Relaxed structures: Fm-3m Pt(100) on C2/m TiO(20-1)

10 cells of Pt(100) on 3 of TiO(20-1), with [021] along [132]; the film is strained by +0.8% and −0.5% in the plane and −0.1% along its normal. The learned potential PET-MAD placed the film on the substrate, for up to three pairs of terminations. DFT then relaxed up to 6 Å on each side of the interface, with the rest of the substrate held and the rest of the film rigid, and the same atoms of each slab alone.

The interface (O45Pt60Ti45), relaxed in r2SCAN+rVV10:
150
Lattice="6.1924 6.2722 0 -6.1924 6.2722 0 0 0 35.84" pbc="T T F"
O -0.006 0.028 6.692
O -0.009 4.126 6.722
O -2.07 6.3 6.692
O 2.058 6.3 6.692
O -4.132 8.132 6.703
O -0.004 8.132 6.703
O 4.125 8.132 6.703
O -2.073 10.398 6.722
O 2.055 10.398 6.722
Ti -0.006 2.164 6.834
Ti -4.133 6.035 6.798
Ti -0.005 6.035 6.798
Ti 4.124 6.035 6.798
Ti -2.07 8.437 6.834
Ti 2.058 8.437 6.834
Ti -0.002 4.051 8.765
O -4.131 6.194 8.767
Ti -2.068 6.241 8.778
O -0.003 6.194 8.767
Ti 2.061 6.241 8.778
O 4.125 6.194 8.767
Ti -4.133 8.326 8.762
Ti -0.004 8.326 8.762
Ti 4.124 8.326 8.762
Ti -2.067 10.323 8.765
Ti 2.062 10.323 8.765
Ti -0.004 12.513 8.778
O -2.067 4.139 8.852
O 2.061 4.139 8.852
O -0.003 10.411 8.852
Ti -0.003 1.941 10.728
Ti -2.067 8.213 10.728
Ti 2.061 8.213 10.728
O 0 4.072 10.849
O -4.131 8.341 10.843
O -0.003 8.341 10.843
O 4.125 8.341 10.843
O -2.064 10.344 10.849
O 2.064 10.344 10.849
O -2.071 6.206 10.851
O 2.058 6.206 10.851
O -0.007 12.478 10.851
Ti -2.064 4.197 10.959
Ti 2.064 4.197 10.959
Ti 0 10.469 10.959
O -0.004 2.03 12.833
O -2.067 8.299 12.824
O 2.064 8.298 12.83
Ti -2.066 2.094 12.923
Ti 2.062 2.092 12.895
Ti -0.004 4.143 12.888
O -4.125 6.246 12.939
Ti -2.072 6.181 12.864
O -0.006 6.244 12.944
Ti 2.063 6.187 12.874
Ti -0.004 8.357 12.906
Ti -2.063 10.42 12.89
Ti 2.057 10.409 12.885
Ti 0 12.462 12.89
O 4.12 6.256 12.967
Ti 2.071 4.069 14.737
Ti -2.08 4.038 14.77
Ti -0.004 10.297 14.759
O 2.054 2.093 14.911
O -2.085 6.15 14.933
O -0.008 8.338 14.94
O -2.056 2.083 14.99
O -4.139 4.29 14.96
O -0.007 4.31 14.968
O 4.135 4.301 14.983
O 2.073 6.173 14.98
Ti -4.189 6.396 15.047
Ti 0.005 6.398 15.055
Ti 4.162 6.416 15.068
O -0.01 12.434 15.055
O 2.074 4.234 16.741
O 0.028 2.162 16.794
O -2.092 4.224 16.793
O -2.082 8.359 16.79
O 2.053 8.363 16.814
O 0.008 10.37 16.771
Ti 2.087 2.238 17.038
Ti -0.064 4.182 17.142
Ti -2.204 6.388 17.053
Ti -0.002 8.308 17.124
Ti -2.088 2.153 17.214
Ti 2.111 6.266 17.185
Ti 2.03 10.336 17.197
Ti -1.986 10.359 17.19
Ti 0.136 0.19 17.268
Pt 4.336 6.21 18.922
Pt -4.257 7.412 19.21
Pt 0.693 4.949 19.324
Pt 0.713 11.255 19.346
Pt -0.626 2.454 19.39
Pt -3.075 3.678 19.427
Pt 3.164 3.686 19.41
Pt -1.745 6.197 19.395
Pt 1.886 7.425 19.421
Pt -0.535 8.753 19.445
Pt 0.05 0.568 21.306
Pt 1.295 3.045 21.342
Pt 2.568 5.569 21.347
Pt -1.164 10.666 21.334
Pt -1.17 4.307 21.391
Pt -3.651 5.606 21.37
Pt 0.076 6.816 21.405
Pt 3.781 8.034 21.353
Pt -2.426 8.084 21.355
Pt 1.304 9.352 21.418
Pt -0.561 2.426 23.327
Pt -3.031 3.688 23.341
Pt 3.175 3.702 23.308
Pt 0.697 4.929 23.337
Pt -1.793 6.207 23.321
Pt 4.414 6.202 23.336
Pt 1.941 7.442 23.338
Pt -4.277 7.477 23.326
Pt -0.549 8.73 23.332
Pt 0.688 11.249 23.326
Pt 0.071 0.56 25.262
Pt 1.31 3.069 25.262
Pt -1.167 4.324 25.262
Pt -3.644 5.578 25.262
Pt 2.548 5.578 25.262
Pt 0.071 6.832 25.262
Pt -2.405 8.087 25.262
Pt 3.787 8.087 25.262
Pt 1.31 9.341 25.262
Pt -1.167 10.596 25.262
Pt -0.546 2.442 27.217
Pt -3.023 3.697 27.217
Pt 3.169 3.697 27.217
Pt 0.692 4.951 27.217
Pt -1.785 6.205 27.217
Pt 4.408 6.205 27.217
Pt -4.262 7.46 27.217
Pt 1.931 7.46 27.217
Pt -0.546 8.714 27.217
Pt 0.692 11.223 27.217
Pt 0.074 0.562 29.125
Pt 1.312 3.071 29.125
Pt -1.165 4.325 29.125
Pt -3.642 5.58 29.125
Pt 2.551 5.58 29.125
Pt 0.074 6.834 29.125
Pt -2.403 8.089 29.125
Pt 3.789 8.089 29.125
Pt 1.312 9.343 29.125
Pt -1.165 10.598 29.125

The strained slab of Fm-3m Pt(100) alone (Pt60), relaxed in r2SCAN+rVV10:
60
Lattice="6.1924 6.2722 0 -6.1924 6.2722 0 0 0 23.04" pbc="T T F"
Pt -0.558 2.457 6.713
Pt -3.035 3.712 6.713
Pt 3.157 3.711 6.713
Pt 0.68 4.966 6.713
Pt -1.796 6.221 6.713
Pt 4.396 6.22 6.713
Pt -4.273 7.476 6.713
Pt 1.919 7.475 6.713
Pt -0.558 8.729 6.713
Pt 0.681 11.239 6.713
Pt 0.061 0.574 8.62
Pt 1.299 3.083 8.621
Pt -1.178 4.338 8.621
Pt -3.655 5.592 8.621
Pt 2.538 5.592 8.62
Pt 0.061 6.847 8.621
Pt -2.416 8.101 8.621
Pt 3.776 8.101 8.621
Pt 1.299 9.356 8.62
Pt -1.178 10.61 8.62
Pt -0.559 2.454 10.559
Pt -3.036 3.709 10.559
Pt 3.156 3.709 10.559
Pt 0.679 4.963 10.559
Pt -1.797 6.218 10.56
Pt 4.395 6.218 10.559
Pt -4.275 7.473 10.56
Pt 1.918 7.473 10.559
Pt -0.559 8.727 10.559
Pt 0.679 11.236 10.559
Pt 0.06 0.573 12.496
Pt 1.298 3.081 12.496
Pt -1.179 4.336 12.496
Pt -3.656 5.59 12.496
Pt 2.537 5.59 12.496
Pt 0.06 6.845 12.496
Pt -2.417 8.099 12.496
Pt 3.775 8.099 12.496
Pt 1.298 9.354 12.496
Pt -1.179 10.608 12.496
Pt -0.558 2.454 14.451
Pt -3.035 3.709 14.451
Pt 3.158 3.709 14.451
Pt 0.681 4.963 14.451
Pt -1.796 6.218 14.451
Pt 4.396 6.218 14.451
Pt -4.273 7.472 14.451
Pt 1.919 7.472 14.451
Pt -0.558 8.727 14.451
Pt 0.681 11.236 14.451
Pt 0.062 0.574 16.359
Pt 1.301 3.083 16.359
Pt -1.176 4.338 16.359
Pt -3.653 5.592 16.359
Pt 2.539 5.592 16.359
Pt 0.062 6.847 16.359
Pt -2.415 8.101 16.359
Pt 3.778 8.101 16.359
Pt 1.301 9.355 16.359
Pt -1.176 10.61 16.359

The interface (O45Pt60Ti45), relaxed in r2SCAN+rVV10:
150
Lattice="6.1924 6.2722 0 -6.1924 6.2722 0 0 0 36" pbc="T T F"
O -0.009 1.949 6.543
O -2.071 4.112 6.526
O 2.057 4.112 6.526
O -2.073 8.221 6.543
O 2.056 8.221 6.543
O -0.007 10.384 6.526
Ti -0.007 4.067 6.932
Ti -2.076 6.131 6.854
Ti 2.052 6.131 6.854
Ti -4.14 8.298 6.872
Ti -0.012 8.298 6.872
Ti 4.117 8.298 6.872
Ti -2.071 10.34 6.932
Ti 2.057 10.34 6.932
Ti -0.012 12.403 6.854
Ti -4.133 6.106 8.726
Ti -0.005 6.106 8.726
Ti 4.124 6.106 8.726
Ti 0 2.046 8.775
Ti -2.064 8.319 8.775
Ti 2.064 8.319 8.775
O -0.01 4.082 8.865
O -2.069 6.196 8.865
O 2.059 6.196 8.865
O -4.128 8.246 8.87
O 0 8.246 8.87
O 4.128 8.246 8.87
O -2.074 10.354 8.865
O 2.054 10.354 8.865
O -0.005 12.468 8.865
Ti 0.001 4.036 10.89
O -4.128 6.154 10.859
Ti -2.063 6.209 10.924
O 0.001 6.154 10.859
Ti 2.066 6.209 10.924
O 4.129 6.154 10.859
Ti -4.134 8.256 10.91
Ti -0.006 8.256 10.91
Ti 4.122 8.256 10.91
Ti -2.063 10.308 10.89
Ti 2.065 10.308 10.89
Ti 0.001 12.482 10.924
O -2.065 4.091 10.979
O 2.063 4.091 10.979
O -0.001 10.364 10.979
Ti -0.008 1.908 12.803
Ti -2.063 8.184 12.8
Ti 2.066 8.178 12.811
O 2.061 2.094 12.939
O -0.002 4.032 12.943
O 0 8.365 12.947
O -2.07 6.212 12.958
O 2.061 6.214 12.975
O 4.125 8.357 12.951
O -2.065 10.31 12.957
O 2.061 10.303 12.953
O 0.001 12.481 12.958
Ti -2.07 4.236 13.111
Ti 2.066 4.249 13.118
Ti -0.003 10.508 13.113
O -0.004 2.018 14.913
O -2.064 8.322 14.911
O 2.067 8.308 14.935
Ti -0.032 4.121 15.009
Ti -2.066 6.24 15.036
Ti -4.132 8.312 14.991
Ti -0.002 8.323 15.028
Ti -2.076 10.418 15.043
Ti 2.09 10.399 15.023
Ti 0 12.462 15.01
O -4.126 6.212 15.108
O -0.018 6.215 15.082
Ti 2.052 6.229 15.063
O 4.128 6.214 15.131
Ti 4.13 8.306 15.055
O -0.027 4.202 16.941
O 1.896 5.916 16.928
O -2.016 5.997 16.914
O 4.164 8.228 16.936
O -4.092 8.272 16.896
O -0.042 8.27 16.911
O 0.06 12.126 16.918
O -4.061 4.29 16.983
O 4.009 4.33 16.981
Ti 2.054 3.903 17.423
Ti -2.073 3.882 17.569
Ti -0.048 6.28 17.555
Ti -4.205 6.411 17.565
Ti 0.175 10.084 17.593
Ti 4.332 6.319 17.68
Pt 0.476 1.112 19.587
Pt -1.982 2.454 19.691
Pt 1.718 3.662 19.708
Pt -0.783 4.927 19.661
Pt -3.235 6.147 19.696
Pt 3.016 6.205 19.704
Pt 0.485 7.368 19.674
Pt 1.662 9.87 19.676
Pt -0.755 11.18 19.685
Pt -1.963 8.679 19.767
Pt -0.136 3.031 21.665
Pt -2.63 4.274 21.693
Pt 3.586 4.291 21.707
Pt -5.103 5.533 21.693
Pt 1.102 5.542 21.689
Pt -1.389 6.777 21.703
Pt 4.838 6.814 21.692
Pt -3.876 8.039 21.667
Pt 2.342 8.042 21.69
Pt -0.133 9.284 21.708
Pt 0.48 1.153 23.648
Pt 1.709 3.659 23.641
Pt -2.001 8.669 23.648
Pt -1.995 2.412 23.666
Pt -0.766 4.912 23.66
Pt -3.244 6.159 23.651
Pt 2.97 6.168 23.655
Pt 0.489 7.407 23.669
Pt 1.707 9.919 23.655
Pt -0.755 11.187 23.666
Pt -0.14 3.029 25.586
Pt -2.617 4.284 25.586
Pt 3.576 4.284 25.586
Pt -5.093 5.538 25.586
Pt 1.099 5.538 25.586
Pt -1.378 6.792 25.586
Pt 4.814 6.792 25.586
Pt -3.855 8.047 25.586
Pt 2.337 8.047 25.586
Pt -0.14 9.301 25.586
Pt 0.481 1.148 27.542
Pt -1.996 2.402 27.542
Pt 1.72 3.657 27.542
Pt -0.757 4.911 27.542
Pt -3.234 6.166 27.542
Pt 2.958 6.165 27.542
Pt 0.481 7.42 27.542
Pt -1.996 8.674 27.542
Pt 1.72 9.929 27.542
Pt -0.757 11.183 27.542
Pt -0.137 3.031 29.45
Pt -2.614 4.285 29.45
Pt 3.578 4.285 29.45
Pt -5.091 5.54 29.45
Pt 1.101 5.54 29.45
Pt -1.376 6.794 29.45
Pt 4.817 6.794 29.45
Pt -3.853 8.049 29.45
Pt 2.34 8.049 29.45
Pt -0.137 9.303 29.45
